Relaxed structures: Li2SrSe2

In Li2SrSe2, a fraction x of the Li atoms was replaced by Na. Every composition used one cell of 10 atoms with 4 of these sites, and the atoms and the lattice relaxed.

Li2SrSe2 (P-3m1), relaxed in AM05 (VASP):
{"group": "P-3m1", "cell": {"a": 4.312, "c": 7.113}, "sites": [["Li", "2d", "1/3", "2/3", 0.6214], ["Se", "2d", "1/3", "2/3", 0.2585], ["Sr", "1a", 0, 0, 0]]}

Li2SrSe2 (started in P-3m1), relaxed in SCAN+rVV10 (VASP):
{"group": "C2/m", "cell": {"a": 7.452, "b": 4.311, "c": 7.122, "beta": 90.02}, "sites": [["Li", "4i", 0.1665, 0.5, 0.3806], ["Se", "4i", 0.1665, 0.5, 0.74], ["Sr", "2a", 0, 0, 0]]}

NaLi3Sr2Se4 (Cm), relaxed in PBEsol (our DFT code):
{"group": "Cm", "cell": {"a": 16.25, "b": 4.368, "c": 7.582, "beta": 117.76}, "sites": [["Li", "2a", 0.1871, 0, 0.8471], ["Li", "2a", 0.1887, 0.5, 0.3629], ["Li", "2a", 0.3126, 0, 0.6479], ["Na", "2a", 0.3107, 0.5, 0.1447], ["Se", "2a", 0.1213, 0.5, 0.9511], ["Se", "2a", 0.1285, 0, 0.4631], ["Se", "2a", 0.3727, 0.5, 0.5521], ["Se", "2a", 0.3772, 0, 0.0306], ["Sr", "2a", 0.0021, 0, 0.0011], ["Sr", "2a", 0.499, 0, 0.4995]]}

NaLi3Sr2Se4 (Cm), relaxed in r2SCAN+rVV10 (our DFT code):
{"group": "Cm", "cell": {"a": 16.336, "b": 4.387, "c": 7.613, "beta": 117.74}, "sites": [["Li", "2a", 0.1879, 0.5, 0.3527], ["Li", "2a", 0.3108, 0, 0.6369], ["Li", "2a", 0.3122, 0.5, 0.1519], ["Na", "2a", 0.1894, 0, 0.8556], ["Se", "2a", 0.1238, 0.5, 0.9694], ["Se", "2a", 0.1279, 0, 0.4496], ["Se", "2a", 0.371, 0.5, 0.5365], ["Se", "2a", 0.3778, 0, 0.0477], ["Sr", "2a", 0.001, 0.5, 0.5005], ["Sr", "2a", 0.4981, 0.5, 0.9991]]}

NaLi3Sr2Se4 (Cm), relaxed in HSE06 (our DFT code):
{"group": "Cm", "cell": {"a": 16.39, "b": 4.404, "c": 7.646, "beta": 117.75}, "sites": [["Li", "2a", 0.1875, 0, 0.8469], ["Li", "2a", 0.1894, 0.5, 0.3648], ["Li", "2a", 0.3124, 0, 0.6481], ["Na", "2a", 0.3104, 0.5, 0.1441], ["Se", "2a", 0.122, 0.5, 0.9514], ["Se", "2a", 0.1293, 0, 0.4638], ["Se", "2a", 0.3718, 0.5, 0.5506], ["Se", "2a", 0.3763, 0, 0.0302], ["Sr", "2a", 0.0018, 0, 0.0005], ["Sr", "2a", 0.4991, 0, 0.4997]]}

NaLiSrSe2 (P3m1), relaxed in r2SCAN (our DFT code):
{"group": "P3m1", "cell": {"a": 4.479, "c": 7.414}, "sites": [["Li", "1c", "2/3", "1/3", 0.3683], ["Na", "1b", "1/3", "2/3", 0.6228], ["Se", "1b", "1/3", "2/3", 0.2461], ["Se", "1c", "2/3", "1/3", 0.7611], ["Sr", "1a", 0, 0, 0.0018]]}

NaLiSrSe2 (P3m1), relaxed in PBEsol (our DFT code):
{"group": "P3m1", "cell": {"a": 4.439, "c": 7.368}, "sites": [["Li", "1c", "2/3", "1/3", 0.3649], ["Na", "1b", "1/3", "2/3", 0.6229], ["Se", "1b", "1/3", "2/3", 0.2448], ["Se", "1c", "2/3", "1/3", 0.7651], ["Sr", "1a", 0, 0, 0.0023]]}

NaLiSrSe2 (P3m1), relaxed in AM05 (VASP):
{"group": "P3m1", "cell": {"a": 4.464, "c": 7.435}, "sites": [["Li", "1a", 0, 0, 0.3625], ["Na", "1c", "2/3", "1/3", 0.6234], ["Se", "1a", 0, 0, 0.7664], ["Se", "1c", "2/3", "1/3", 0.2456], ["Sr", "1b", "1/3", "2/3", 0.0022]]}

NaLiSrSe2 (P3m1), relaxed in r2SCAN+rVV10 (our DFT code):
{"group": "P3m1", "cell": {"a": 4.46, "c": 7.373}, "sites": [["Li", "1c", "2/3", "1/3", 0.3694], ["Na", "1b", "1/3", "2/3", 0.6226], ["Se", "1b", "1/3", "2/3", 0.2457], ["Se", "1c", "2/3", "1/3", 0.7605], ["Sr", "1a", 0, 0, 0.0019]]}

NaLiSrSe2 (P3m1), relaxed in HSE06 (our DFT code):
{"group": "P3m1", "cell": {"a": 4.475, "c": 7.429}, "sites": [["Li", "1c", "2/3", "1/3", 0.3662], ["Na", "1b", "1/3", "2/3", 0.6229], ["Se", "1b", "1/3", "2/3", 0.2466], ["Se", "1c", "2/3", "1/3", 0.7625], ["Sr", "1a", 0, 0, 0.0019]]}

NaLiSrSe2 (P3m1), relaxed in WC (SIESTA):
{"group": "P3m1", "cell": {"a": 4.465, "c": 7.39}, "sites": [["Li", "1c", "2/3", "1/3", 0.6327], ["Na", "1b", "1/3", "2/3", 0.3777], ["Se", "1b", "1/3", "2/3", 0.7572], ["Se", "1c", "2/3", "1/3", 0.2348], ["Sr", "1a", 0, 0, 0.9976]]}

Na3LiSr2Se4 (Cm), relaxed in PBEsol (our DFT code):
{"group": "Cm", "cell": {"a": 16.843, "b": 4.499, "c": 7.805, "beta": 117.59}, "sites": [["Li", "2a", 0.3254, 0, 0.6616], ["Na", "2a", 0.1874, 0.5, 0.3603], ["Na", "2a", 0.1874, 0, 0.8474], ["Na", "2a", 0.312, 0.5, 0.1448], ["Se", "2a", 0.1136, 0, 0.4476], ["Se", "2a", 0.1145, 0.5, 0.9464], ["Se", "2a", 0.379, 0.5, 0.5573], ["Se", "2a", 0.382, 0, 0.0361], ["Sr", "2a", 0.0007, 0, 0.0003], ["Sr", "2a", 0.498, 0, 0.4982]]}

Na3LiSr2Se4 (Cm), relaxed in r2SCAN+rVV10 (our DFT code):
{"group": "Cm", "cell": {"a": 16.852, "b": 4.517, "c": 7.831, "beta": 117.68}, "sites": [["Li", "2a", 0.321, 0, 0.9849], ["Na", "2a", 0.1876, 0.5, 0.0166], ["Na", "2a", 0.1878, 0, 0.5257], ["Na", "2a", 0.3119, 0.5, 0.4792], ["Se", "2a", 0.1161, 0.5, 0.2841], ["Se", "2a", 0.1171, 0, 0.7831], ["Se", "2a", 0.3783, 0.5, 0.2013], ["Se", "2a", 0.3811, 0, 0.7259], ["Sr", "2a", 0.0006, 0, 0.0011], ["Sr", "2a", 0.4984, 0, 0.498]]}

Na3LiSr2Se4 (Cm), relaxed in HSE06 (our DFT code):
{"group": "Cm", "cell": {"a": 17.024, "b": 4.531, "c": 7.86, "beta": 117.48}, "sites": [["Li", "2a", 0.3271, 0, 0.6639], ["Na", "2a", 0.1873, 0, 0.8465], ["Na", "2a", 0.1874, 0.5, 0.3611], ["Na", "2a", 0.3115, 0.5, 0.144], ["Se", "2a", 0.1138, 0, 0.4477], ["Se", "2a", 0.1157, 0.5, 0.9476], ["Se", "2a", 0.3778, 0.5, 0.556], ["Se", "2a", 0.3805, 0, 0.0345], ["Sr", "2a", 0.0008, 0, 0.0005], ["Sr", "2a", 0.4981, 0, 0.4983]]}

Na2SrSe2 (P-3m1), relaxed in r2SCAN (our DFT code):
{"group": "P-3m1", "cell": {"a": 4.612, "c": 7.526}, "sites": [["Na", "2d", "1/3", "2/3", 0.6279], ["Se", "2d", "1/3", "2/3", 0.2322], ["Sr", "1a", 0, 0, 0]]}

Na2SrSe2 (started in P-3m1), relaxed in AM05 (VASP):
{"group": "C2/m", "cell": {"a": 7.994, "b": 4.615, "c": 7.519, "beta": 90.01}, "sites": [["Na", "4i", 0.1666, 0.5, 0.6295], ["Se", "4i", 0.1667, 0.5, 0.2291], ["Sr", "2a", 0, 0, 0]]}

Na2SrSe2 (P-3m1), relaxed in r2SCAN+rVV10 (our DFT code):
{"group": "P-3m1", "cell": {"a": 4.59, "c": 7.485}, "sites": [["Na", "2d", "1/3", "2/3", 0.6275], ["Se", "2d", "1/3", "2/3", 0.2321], ["Sr", "1a", 0, 0, 0]]}

Na2SrSe2 (P-3m1), relaxed in WC (SIESTA):
{"group": "P-3m1", "cell": {"a": 4.603, "c": 7.494}, "sites": [["Na", "2d", "1/3", "2/3", 0.6288], ["Se", "2d", "1/3", "2/3", 0.228], ["Sr", "1a", 0, 0, 0]]}
